Relaxed point defects in Li6Ga5N7 (R3m)

Each is one defect in a periodic cell, named by the atoms that it adds and removes. Nearby atoms may have rearranged, and its site needn't be the most stable one. Unless it was free, the lattice is the bulk crystal's, which may come from another functional.

Ga in place of one N atom (Ga36Li42N48, charge +4), loosely relaxed in r2SCAN:
126
Lattice="-6.5395 -5.6634 0 1.6349 -8.495 0 -3.2697 -1.8878 19.0905" pbc="T T T"
N -3.27 -11.353 0.006
N -0.001 -5.691 0.01
Ga -4.91 -10.403 0.635
Ga -1.636 -10.409 0.639
Ga -3.267 -7.58 0.629
Ga -0.002 -7.579 0.644
Ga -4.904 -4.746 0.64
Ga -1.637 -4.741 0.638
Ga 0.004 -1.909 0.633
Li -3.286 -11.348 2.168
Li -4.903 -8.519 2.162
Li -1.63 -8.522 2.175
Li -6.54 -5.684 2.175
Li -3.263 -5.703 2.168
Li -0.004 -5.691 2.171
Li -1.624 -2.843 2.171
N -4.913 -10.404 2.559
N -1.635 -10.412 2.574
N -6.532 -7.571 2.557
N -3.267 -7.584 2.554
N 0.001 -7.578 2.569
N -4.901 -4.743 2.574
N -1.64 -4.741 2.573
Li -3.273 -3.799 3.036
Li -4.91 -12.289 3.144
Li -3.276 -9.473 3.114
Li 0.006 -9.464 3.144
Li -4.892 -6.631 3.108
Li -1.637 -6.638 3.141
Li -0.008 -3.79 3.117
Li -4.953 -10.368 4.448
Li -3.27 -7.624 4.447
Li -6.477 -7.549 4.447
Li -1.638 -10.369 4.482
Li 0.005 -7.58 4.472
Li -4.937 -4.769 4.481
Li -1.612 -4.762 4.48
N -4.926 -12.298 5.609
N -6.512 -9.468 5.613
N -3.268 -9.444 5.615
N 0.009 -9.446 5.608
N -4.918 -6.641 5.614
N -1.634 -6.646 5.604
N -3.266 -3.796 5.936
Ga -6.556 -11.356 6.307
Ga -3.384 -11.289 6.26
Ga -4.898 -8.512 6.317
Ga -1.629 -8.512 6.306
Ga -3.277 -5.81 6.281
Ga -6.543 -5.68 6.312
Ga -1.52 -2.792 6.259
Ga -3.264 -3.786 8.077
N -6.551 -11.356 8.262
N -3.311 -11.336 8.255
N -4.871 -8.517 8.288
N -1.634 -8.503 8.276
N -6.559 -5.71 8.276
N -3.282 -5.699 8.276
N -1.587 -2.84 8.253
Ga -3.256 -9.463 8.835
Ga -0.008 -9.465 8.825
Ga -4.953 -12.334 8.865
Ga -6.473 -9.49 8.865
Ga -4.92 -6.632 8.906
Ga -1.637 -6.587 8.887
Li -3.295 -11.467 10.224
Li -1.631 -8.463 10.243
Li -1.566 -2.923 10.23
Li -3.286 -5.55 10.342
Li -6.546 -11.339 10.429
Li -6.568 -5.712 10.439
Li -4.867 -8.529 10.466
N -4.883 -12.317 10.814
N -6.525 -9.459 10.816
N -4.91 -6.579 10.843
N -3.148 -9.495 10.896
N -8.289 -6.668 10.887
N -1.664 -6.609 10.881
Li -4.879 -10.464 11.439
Li -3.338 -7.429 11.446
Li -6.478 -13.156 11.485
Ga -1.631 -10.655 11.516
Li -6.54 -7.608 11.476
Li -1.521 -4.704 11.622
Li -5.048 -4.786 11.663
Li -1.685 -8.403 12.256
Li -6.453 -9.443 12.833
Li -4.949 -12.246 12.851
Li -3.488 -9.483 12.894
Li -4.92 -6.672 12.851
Li -7.978 -6.647 12.894
Li -1.651 -6.425 12.891
Li -3.283 -3.914 13.098
N -1.634 -10.379 13.714
N -6.574 -13.252 13.776
N -8.178 -10.391 13.843
N -4.926 -10.416 13.843
N -6.512 -7.578 13.836
N -3.242 -7.597 13.784
N -4.914 -4.752 13.834
Ga -3.31 -11.36 14.627
Ga -6.545 -11.346 14.637
Ga -8.122 -8.527 14.623
Ga -6.525 -5.679 14.639
Ga -4.911 -8.518 14.658
Ga -1.628 -8.498 14.662
Ga -3.286 -5.735 14.664
N -6.537 -11.359 16.528
N -3.257 -11.349 16.517
N -8.176 -8.515 16.516
N -4.898 -8.52 16.542
N -1.631 -8.526 16.535
N -6.542 -5.682 16.532
N -3.27 -5.705 16.544
Ga -6.537 -13.235 17.19
Ga -8.174 -10.409 17.171
Ga -4.902 -10.41 17.178
Ga -1.632 -10.411 17.181
Ga -6.541 -7.569 17.178
Ga -3.273 -7.584 17.2
Ga -4.905 -4.742 17.179
N -8.172 -10.406 19.078
N -4.899 -10.416 19.086
N -6.538 -7.576 19.088
N -4.903 -4.743 19.088
N -3.266 -1.911 19.088

Ga in place of one N atom (Ga36Li42N48, charge -2), loosely relaxed in r2SCAN:
126
Lattice="-6.5395 -5.6634 0 1.6349 -8.495 0 -3.2697 -1.8878 19.0905" pbc="T T T"
N -4.914 -14.152 0.047
N -3.276 -11.32 0.049
N -4.907 -8.505 0.047
N -1.636 -8.509 0.046
N 0.012 -5.663 0.048
N -1.623 -2.828 0.046
Ga -3.273 -7.535 0.636
Ga -4.892 -4.725 0.637
Ga -1.647 -4.728 0.636
Ga -4.906 -10.382 0.676
Ga -1.635 -10.388 0.664
Ga -0.008 -7.549 0.665
Ga 0.003 -1.883 0.665
Li -3.271 -11.332 2.198
Li -4.901 -8.493 2.197
Li -1.642 -8.497 2.19
Li -6.539 -5.656 2.191
Li -3.27 -5.663 2.205
Li -0.005 -5.66 2.198
Li -1.63 -2.836 2.191
N -4.905 -10.383 2.61
N -1.635 -10.386 2.6
N -0.004 -7.551 2.6
N -6.538 -7.548 2.601
N -3.272 -7.546 2.582
N -4.9 -4.722 2.583
N -1.64 -4.722 2.582
Li -4.907 -12.271 3.21
Li -3.271 -9.44 3.209
Li -0.002 -9.439 3.206
Li -4.908 -6.605 3.199
Li -1.637 -6.609 3.203
Li -3.269 -3.774 3.2
Li 0 -3.774 3.208
Li -4.902 -10.383 4.525
Li -1.636 -10.385 4.519
Li -0.005 -7.552 4.517
Li -6.538 -7.547 4.52
Li -3.274 -7.545 4.51
Li -4.901 -4.716 4.513
Li -1.636 -4.72 4.511
N -4.901 -12.269 5.56
N -6.541 -9.44 5.563
N -3.272 -9.441 5.56
N -0.003 -9.436 5.565
N -4.902 -6.605 5.564
N -1.636 -6.607 5.552
N -3.272 -3.771 5.56
Ga -6.543 -11.33 6.311
Ga -3.273 -11.324 6.321
Ga -4.907 -8.493 6.313
Ga -1.647 -8.489 6.311
Ga -6.543 -5.657 6.312
Ga -3.267 -5.656 6.312
Ga -1.64 -2.829 6.312
N -6.538 -11.342 8.222
N -3.272 -11.322 8.24
N -4.91 -8.492 8.224
N -1.658 -8.486 8.222
N -6.54 -5.659 8.223
N -3.258 -5.646 8.222
N -1.639 -2.826 8.223
Ga -4.902 -12.28 8.9
Ga -6.541 -9.446 8.88
Ga -3.283 -9.432 8.901
Ga -0.008 -9.431 8.879
Ga -4.896 -6.601 8.88
Ga -1.635 -6.605 8.892
Ga -3.26 -3.766 8.901
Li -6.539 -11.329 10.438
Li -3.269 -11.323 10.45
Li -1.641 -8.49 10.437
Li -3.264 -5.657 10.44
Li -4.906 -8.492 10.496
Li -6.538 -5.66 10.494
Li -1.635 -2.827 10.498
N -4.901 -12.266 10.815
N -6.541 -9.469 10.767
N -3.271 -9.44 10.818
N -8.201 -6.585 10.765
N -4.874 -6.589 10.767
N -1.635 -6.605 10.813
N -3.272 -3.77 10.817
Li -6.54 -7.547 11.341
Li -6.535 -13.183 11.467
Li -4.891 -10.392 11.474
Li -1.649 -10.389 11.477
Li -3.248 -7.565 11.474
Li -4.901 -4.696 11.474
Li -1.658 -4.728 11.474
Li -6.699 -14.995 12.751
Li -4.903 -12.28 12.832
Li -6.546 -9.627 12.76
Li -3.28 -9.437 12.83
Li -1.634 -6.606 12.848
Li -4.743 -6.511 12.754
Li -3.261 -3.767 12.837
Ga -6.54 -7.549 13.649
N -6.569 -13.102 13.872
N -4.883 -10.499 13.869
N -1.739 -10.344 13.874
N -3.161 -7.585 13.869
N -1.718 -4.811 13.87
N -4.813 -4.638 13.872
Ga -6.57 -11.293 14.626
Ga -3.266 -11.326 14.622
Ga -8.295 -8.566 14.624
Ga -4.786 -8.578 14.623
Ga -1.58 -8.488 14.627
Ga -3.284 -5.721 14.627
Ga -6.516 -5.521 14.62
N -6.554 -11.305 16.583
N -3.27 -11.329 16.581
N -8.25 -8.533 16.615
N -4.832 -8.545 16.611
N -1.605 -8.489 16.584
N -3.279 -5.69 16.584
N -6.533 -5.581 16.613
Ga -6.54 -7.551 17.019
Ga -6.53 -13.19 17.188
Ga -8.2 -10.386 17.188
Ga -4.902 -10.393 17.187
Ga -1.65 -10.378 17.186
Ga -3.256 -7.571 17.188
Ga -4.899 -4.711 17.187
N -6.538 -7.551 19.055

Ga in place of one N atom (Ga36Li42N48, charge +3, atomic moments summing to 0.6 μB), loosely relaxed in r2SCAN:
126
Lattice="-6.5395 -5.6634 0 1.6349 -8.495 0 -3.2697 -1.8878 19.0905" pbc="T T T"
N -3.266 -11.348 0.011
N -1.634 -8.519 0.002
N -3.267 -5.684 0.001
N 0.001 -5.687 0.017
N -1.634 -2.854 0.001
N 0.002 -0.026 0.009
Ga -3.27 -7.572 0.646
Ga 0.001 -1.913 0.648
Ga -4.905 -10.402 0.651
Ga -1.633 -10.403 0.652
Ga -0.001 -7.576 0.652
Ga -4.904 -4.742 0.651
Ga -1.637 -4.738 0.652
Li -3.269 -11.349 2.185
Li -4.903 -8.518 2.185
Li -1.633 -8.517 2.189
Li -6.539 -5.686 2.185
Li -3.267 -5.687 2.187
Li 0.001 -5.687 2.182
Li -1.632 -2.852 2.191
N -4.904 -10.404 2.571
N -1.633 -10.405 2.573
N -6.536 -7.575 2.569
N -3.269 -7.574 2.566
N 0.001 -7.575 2.572
N -4.903 -4.742 2.571
N -1.635 -4.741 2.572
Li -4.903 -6.629 3.145
Li -3.271 -3.797 3.15
Li -4.905 -12.291 3.158
Li -3.27 -9.462 3.152
Li 0.002 -9.461 3.16
Li -1.634 -6.631 3.157
Li -0.001 -3.799 3.153
Li -4.914 -10.392 4.477
Li -1.633 -10.401 4.481
Li -6.516 -7.572 4.474
Li -3.273 -7.577 4.473
Li 0.008 -7.575 4.478
Li -4.905 -4.749 4.478
Li -1.637 -4.749 4.478
N -4.909 -12.301 5.598
N -6.522 -9.465 5.601
N -3.264 -9.456 5.605
N 0.003 -9.459 5.6
N -4.906 -6.633 5.604
N -1.636 -6.631 5.592
N -3.266 -3.799 5.616
Ga -6.547 -11.354 6.278
Ga -3.287 -11.347 6.256
Ga -4.898 -8.511 6.292
Ga -1.633 -8.506 6.271
Ga -6.539 -5.689 6.283
Ga -3.273 -5.696 6.271
Ga -1.616 -2.852 6.254
N -6.552 -11.36 8.24
N -3.308 -11.342 8.218
N -1.633 -8.507 8.248
N -3.281 -5.696 8.237
N -1.59 -2.846 8.214
N -4.873 -8.517 8.266
N -6.553 -5.709 8.254
Ga -3.262 -3.781 8.685
Ga -4.948 -12.333 8.827
Ga -6.479 -9.492 8.824
Ga -3.257 -9.468 8.777
Ga -0.002 -9.468 8.77
Ga -1.645 -6.594 8.845
Ga -4.911 -6.631 8.869
Li -3.379 -11.405 10.226
Li -1.632 -8.472 10.215
Li -1.498 -2.879 10.218
Li -6.552 -11.347 10.397
Li -4.863 -8.543 10.418
Li -6.565 -5.714 10.407
Li -3.282 -5.64 10.352
N -4.9 -12.322 10.798
N -6.517 -9.463 10.796
N -4.909 -6.595 10.825
N -3.149 -9.508 10.867
N -8.286 -6.676 10.859
N -1.666 -6.628 10.865
Ga -1.629 -10.7 11.438
Li -4.912 -10.457 11.447
Li -3.341 -7.477 11.446
Li -6.482 -13.167 11.463
Li -6.521 -7.605 11.457
Li -5.012 -4.763 11.608
Li -1.561 -4.687 11.558
Li -1.667 -8.442 12.257
Li -4.935 -12.258 12.836
Li -6.485 -9.44 12.824
Li -4.922 -6.659 12.835
Li -3.459 -9.527 12.887
Li -7.998 -6.687 12.885
Li -1.657 -6.422 12.865
Li -3.281 -3.856 13.129
N -6.575 -13.251 13.779
N -8.184 -10.387 13.85
N -4.93 -10.414 13.842
N -1.636 -10.35 13.826
N -6.514 -7.575 13.841
N -3.243 -7.596 13.785
N -4.912 -4.744 13.838
Ga -6.548 -11.345 14.631
Ga -3.311 -11.349 14.648
Ga -8.129 -8.515 14.646
Ga -4.907 -8.516 14.648
Ga -6.529 -5.675 14.633
Ga -1.628 -8.493 14.684
Ga -3.286 -5.731 14.659
N -6.537 -11.355 16.529
N -3.264 -11.347 16.538
N -8.175 -8.514 16.538
N -4.897 -8.515 16.54
N -6.544 -5.68 16.531
N -3.271 -5.702 16.545
N -1.631 -8.515 16.559
Ga -6.536 -13.23 17.199
Ga -8.174 -10.408 17.18
Ga -4.908 -10.403 17.187
Ga -1.635 -10.406 17.197
Ga -6.539 -7.566 17.185
Ga -3.273 -7.578 17.208
Ga -4.907 -4.742 17.185
N -8.171 -10.406 19.087

Ga in place of one N atom (Ga36Li42N48, charge -1, atomic moments summing to 0.6 μB), loosely relaxed in r2SCAN:
126
Lattice="-6.5395 -5.6634 0 1.6349 -8.495 0 -3.2697 -1.8878 19.0905" pbc="T T T"
N -4.908 -14.155 0.037
N -3.27 -11.322 0.038
N -4.907 -8.501 0.037
N -1.634 -8.504 0.037
N 0.009 -5.666 0.037
N -1.626 -2.83 0.038
Ga -3.271 -7.54 0.644
Ga -4.895 -4.724 0.645
Ga -1.643 -4.726 0.645
Ga -4.905 -10.382 0.67
Ga -1.634 -10.386 0.666
Ga -0.004 -7.55 0.665
Ga 0.001 -1.884 0.666
Li -3.27 -11.33 2.201
Li -4.902 -8.494 2.201
Li -1.639 -8.495 2.197
Li -6.538 -5.659 2.198
Li -3.269 -5.663 2.21
Li -0.002 -5.661 2.201
Li -1.632 -2.835 2.198
N -4.905 -10.383 2.601
N -1.634 -10.384 2.597
N -0.001 -7.551 2.597
N -6.539 -7.55 2.598
N -3.271 -7.547 2.583
N -4.9 -4.721 2.584
N -1.638 -4.722 2.583
Li -4.906 -12.27 3.21
Li -3.271 -9.438 3.209
Li -0.001 -9.439 3.209
Li -4.908 -6.606 3.203
Li -1.635 -6.609 3.205
Li -3.269 -3.773 3.204
Li -0.001 -3.775 3.209
Li -4.903 -10.382 4.525
Li -1.636 -10.383 4.523
Li -0.002 -7.552 4.522
Li -6.539 -7.548 4.523
Li -3.272 -7.546 4.516
Li -4.901 -4.717 4.517
Li -1.636 -4.72 4.517
N -4.904 -12.269 5.574
N -6.541 -9.439 5.575
N -3.271 -9.438 5.574
N -0.002 -9.437 5.576
N -4.904 -6.606 5.575
N -1.636 -6.606 5.57
N -3.271 -3.773 5.574
Ga -6.544 -11.325 6.321
Ga -3.274 -11.323 6.324
Ga -4.908 -8.492 6.321
Ga -1.642 -8.49 6.32
Ga -6.544 -5.659 6.321
Ga -3.272 -5.659 6.321
Ga -1.639 -2.829 6.321
N -6.543 -11.33 8.238
N -3.273 -11.322 8.245
N -4.91 -8.491 8.239
N -1.646 -8.489 8.238
N -6.543 -5.66 8.239
N -3.268 -5.655 8.238
N -1.639 -2.827 8.24
Ga -4.906 -12.274 8.895
Ga -6.541 -9.44 8.89
Ga -3.276 -9.433 8.895
Ga -0.004 -9.435 8.888
Ga -4.903 -6.604 8.889
Ga -1.637 -6.605 8.895
Ga -3.266 -3.772 8.895
Li -6.542 -11.322 10.438
Li -3.272 -11.324 10.432
Li -1.636 -8.491 10.437
Li -3.271 -5.662 10.439
Li -4.897 -8.497 10.482
Li -6.542 -5.65 10.481
Li -1.645 -2.835 10.481
N -4.905 -12.261 10.814
N -6.543 -9.456 10.798
N -3.266 -9.441 10.815
N -8.193 -6.593 10.797
N -4.888 -6.596 10.798
N -1.636 -6.605 10.817
N -3.277 -3.775 10.815
Li -6.54 -7.55 11.334
Li -6.537 -13.179 11.46
Li -4.886 -10.388 11.458
Li -1.651 -10.397 11.457
Li -3.244 -7.567 11.464
Li -4.909 -4.694 11.456
Li -1.664 -4.732 11.463
Li -6.72 -14.988 12.764
Li -4.905 -12.249 12.8
Li -6.549 -9.647 12.775
Li -3.252 -9.45 12.797
Li -1.634 -6.606 12.832
Li -4.724 -6.499 12.767
Li -3.289 -3.783 12.802
Ga -6.54 -7.546 13.75
N -6.569 -13.097 13.86
N -4.881 -10.498 13.861
N -1.74 -10.346 13.863
N -3.155 -7.586 13.856
N -1.721 -4.813 13.86
N -4.815 -4.637 13.86
Ga -6.571 -11.295 14.629
Ga -3.266 -11.326 14.619
Ga -8.359 -8.601 14.592
Ga -4.724 -8.611 14.597
Ga -1.581 -8.484 14.629
Ga -3.28 -5.722 14.628
Ga -6.517 -5.451 14.595
N -6.547 -11.312 16.572
N -3.266 -11.327 16.569
N -8.231 -8.526 16.569
N -4.846 -8.532 16.57
N -1.61 -8.493 16.572
N -3.276 -5.683 16.572
N -6.532 -5.6 16.572
Ga -6.539 -7.551 17.074
Ga -6.532 -13.198 17.188
Ga -8.189 -10.385 17.187
Ga -4.902 -10.389 17.187
Ga -1.642 -10.379 17.187
Ga -3.258 -7.563 17.187
Ga -4.899 -4.713 17.188
N -6.537 -7.552 19.063

Ga in place of one Li atom (Ga36Li41N49, charge +2), relaxed in r2SCAN:
126
Lattice="-6.5395 -5.6634 0 1.6349 -8.495 0 -3.2697 -1.8878 19.0905" pbc="T T T"
Ga -4.905 -10.38 0.646
Ga -1.636 -10.379 0.648
Ga 0.001 -7.551 0.647
Ga -3.268 -7.547 0.648
Ga -4.904 -4.72 0.648
Ga -1.637 -4.718 0.648
Ga -0.003 -1.888 0.648
Li -3.269 -11.326 2.189
Li -4.904 -8.493 2.188
Li -1.634 -8.493 2.19
Li -6.539 -5.663 2.191
Li -3.27 -5.662 2.192
Li 0 -5.662 2.187
Li -1.637 -2.831 2.191
N -4.905 -10.382 2.573
N -1.635 -10.38 2.576
N -6.54 -7.551 2.576
N 0.001 -7.55 2.575
N -3.269 -7.549 2.575
N -4.904 -4.72 2.576
N -1.636 -4.718 2.575
Li -4.906 -12.269 3.171
Li -3.272 -9.436 3.172
Li 0 -9.437 3.17
Li -4.907 -6.608 3.171
Li -1.635 -6.605 3.17
Li -3.271 -3.773 3.174
Li -0.002 -3.774 3.169
Li -4.908 -10.382 4.506
Li -1.635 -10.376 4.508
Li -6.54 -7.55 4.512
Li -3.266 -7.549 4.508
Li 0 -7.545 4.508
Li -4.902 -4.72 4.508
Li -1.637 -4.72 4.508
N -4.911 -12.265 5.623
N -6.539 -9.435 5.633
N -3.265 -9.432 5.623
N 0.001 -9.439 5.633
N -4.908 -6.606 5.632
N -1.636 -6.605 5.627
N -3.27 -3.78 5.623
Ga -6.55 -11.32 6.331
Ga -3.274 -11.321 6.32
Ga -4.902 -8.494 6.323
Ga -1.634 -8.486 6.331
Ga -6.544 -5.651 6.323
Ga -3.273 -5.665 6.331
Ga -1.646 -2.832 6.322
N -6.557 -11.296 8.292
N -3.273 -11.321 8.264
N -4.898 -8.499 8.288
N -1.607 -8.49 8.292
N -3.291 -5.686 8.293
N -6.543 -5.646 8.288
N -1.65 -2.835 8.288
Ga -6.541 -9.423 8.839
Ga 0.012 -9.443 8.838
Ga -4.918 -6.615 8.839
Ga -4.914 -12.216 8.89
Ga -3.221 -9.454 8.89
Ga -1.636 -6.604 8.923
Ga -3.313 -3.806 8.889
Li -3.272 -11.323 10.449
Li -4.812 -8.546 10.354
Li -6.545 -5.552 10.352
Li -1.727 -2.889 10.351
Li -6.553 -11.283 10.47
Li -1.596 -8.501 10.471
Li -3.299 -5.687 10.469
N -4.922 -12.229 10.836
N -3.229 -9.441 10.836
N -3.297 -3.804 10.837
N -6.54 -9.364 10.874
N -8.114 -6.64 10.872
N -4.968 -6.642 10.874
N -1.637 -6.605 10.859
Li -6.523 -13.171 11.509
Li -4.864 -10.367 11.507
Li -1.64 -10.422 11.5
Li -3.244 -7.58 11.504
Ga -6.541 -7.548 11.539
Li -4.938 -4.69 11.504
Li -1.677 -4.722 11.513
Li -4.91 -12.239 12.81
Li -3.239 -9.446 12.809
Li -1.637 -6.608 12.824
Li -3.298 -3.788 12.809
Li -6.69 -15.01 12.88
Li -6.543 -9.608 12.881
Li -4.756 -6.523 12.879
N -6.539 -7.549 13.683
N -6.546 -13.211 13.833
N -8.173 -10.387 13.834
N -4.906 -10.389 13.828
N -1.641 -10.376 13.828
N -3.264 -7.544 13.835
N -4.898 -4.715 13.827
Ga -6.537 -11.347 14.635
Ga -3.267 -11.326 14.607
Ga -8.198 -8.507 14.583
Ga -4.876 -8.511 14.584
Ga -1.652 -8.484 14.637
Ga -3.249 -5.652 14.634
Ga -6.535 -5.635 14.584
N -6.534 -11.33 16.534
N -3.264 -11.328 16.518
N -8.162 -8.49 16.497
N -4.908 -8.493 16.497
N -1.635 -8.494 16.537
N -6.538 -5.673 16.497
N -3.264 -5.659 16.535
Ga -6.538 -13.216 17.172
Ga -8.169 -10.377 17.17
Ga -4.9 -10.381 17.164
Ga -1.633 -10.383 17.165
Ga -6.537 -7.549 17.157
Ga -3.275 -7.546 17.17
Ga -4.908 -4.717 17.165
N -6.536 -13.217 19.088
N -8.171 -10.378 19.087
N -4.901 -10.379 19.083
N -9.805 -7.554 19.084
N -6.538 -7.551 19.077
N -3.27 -7.552 19.087
N -4.908 -4.72 19.084

Ga in place of one Li atom (Ga36Li41N49, charge +1, atomic moments summing to 0.7 μB), relaxed in r2SCAN:
126
Lattice="-6.5395 -5.6634 0 1.6349 -8.495 0 -3.2697 -1.8878 19.0905" pbc="T T T"
N -3.268 -11.328 0.007
N -4.902 -8.491 0.006
N -1.633 -8.491 0.001
N -6.538 -5.665 0.001
N -0.001 -5.662 0.006
N -1.637 -2.83 0.002
Ga -4.906 -10.38 0.643
Ga -1.637 -10.378 0.644
Ga -3.269 -7.545 0.642
Ga 0 -7.549 0.643
Ga -4.906 -4.72 0.643
Ga -1.638 -4.717 0.642
Ga -0.003 -1.886 0.644
Li -3.27 -11.326 2.187
Li -4.905 -8.493 2.185
Li -1.635 -8.492 2.188
Li -6.539 -5.662 2.188
Li -3.27 -5.661 2.19
Li -0.001 -5.662 2.185
Li -1.637 -2.83 2.188
N -4.905 -10.381 2.575
N -1.636 -10.38 2.576
N -6.541 -7.55 2.576
N -3.27 -7.548 2.574
N 0.001 -7.55 2.575
N -4.904 -4.72 2.575
N -1.637 -4.718 2.574
Li -4.906 -12.269 3.173
Li -3.272 -9.436 3.173
Li 0 -9.436 3.171
Li -4.907 -6.607 3.172
Li -1.635 -6.605 3.172
Li -3.271 -3.773 3.175
Li -0.002 -3.773 3.17
Li -4.909 -10.382 4.506
Li -1.634 -10.376 4.506
Li -6.54 -7.55 4.511
Li -3.266 -7.549 4.505
Li 0.001 -7.546 4.506
Li -4.902 -4.72 4.506
Li -1.638 -4.72 4.506
N -4.908 -12.267 5.606
N -6.539 -9.436 5.617
N -3.265 -9.434 5.606
N 0.001 -9.439 5.617
N -4.906 -6.607 5.615
N -1.635 -6.606 5.606
N -3.27 -3.779 5.606
Ga -6.548 -11.323 6.326
Ga -3.273 -11.323 6.316
Ga -4.901 -8.495 6.32
Ga -1.635 -8.486 6.325
Ga -6.543 -5.652 6.32
Ga -3.271 -5.665 6.326
Ga -1.645 -2.833 6.32
N -6.554 -11.306 8.278
N -3.27 -11.324 8.255
N -4.896 -8.5 8.278
N -1.612 -8.491 8.278
N -3.282 -5.685 8.279
N -6.541 -5.649 8.278
N -1.648 -2.836 8.278
Ga -6.539 -9.431 8.84
Ga 0.009 -9.442 8.839
Ga -4.912 -6.613 8.84
Ga -4.911 -12.221 8.891
Ga -3.223 -9.456 8.891
Ga -1.633 -6.607 8.922
Ga -3.308 -3.808 8.89
Li -4.814 -8.544 10.356
Li -6.544 -5.559 10.354
Li -1.721 -2.888 10.354
Li -6.551 -11.288 10.472
Li -3.27 -11.325 10.453
Li -1.595 -8.502 10.473
Li -3.297 -5.69 10.47
N -4.919 -12.232 10.835
N -3.229 -9.443 10.835
N -3.295 -3.805 10.835
N -6.538 -9.369 10.861
N -8.114 -6.64 10.86
N -4.965 -6.643 10.862
N -1.635 -6.606 10.857
Li -6.52 -13.175 11.517
Li -4.866 -10.366 11.512
Li -1.638 -10.423 11.509
Li -3.245 -7.583 11.514
Li -4.937 -4.693 11.51
Li -1.676 -4.721 11.52
Ga -6.54 -7.551 11.561
Li -4.906 -12.244 12.821
Li -3.243 -9.448 12.821
Li -1.634 -6.609 12.832
Li -3.293 -3.789 12.821
Li -6.684 -15.014 12.887
Li -6.543 -9.606 12.889
Li -4.757 -6.525 12.886
N -6.541 -7.547 13.705
N -6.544 -13.206 13.836
N -8.178 -10.389 13.837
N -4.912 -10.395 13.832
N -1.649 -10.372 13.832
N -3.259 -7.543 13.835
N -4.894 -4.711 13.832
Ga -6.541 -11.346 14.634
Ga -3.269 -11.324 14.604
Ga -8.193 -8.5 14.583
Ga -4.885 -8.505 14.584
Ga -1.648 -8.482 14.634
Ga -3.249 -5.654 14.634
Ga -6.532 -5.643 14.587
N -6.538 -11.328 16.545
N -3.272 -11.321 16.527
N -8.175 -8.492 16.513
N -4.906 -8.488 16.514
N -1.637 -8.491 16.545
N -6.538 -5.659 16.517
N -3.267 -5.657 16.547
Ga -6.544 -7.546 17.149
Ga -6.54 -13.214 17.173
Ga -8.172 -10.375 17.171
Ga -4.906 -10.374 17.163
Ga -1.638 -10.38 17.163
Ga -3.275 -7.546 17.171
Ga -4.908 -4.71 17.164
N -6.539 -7.548 19.081
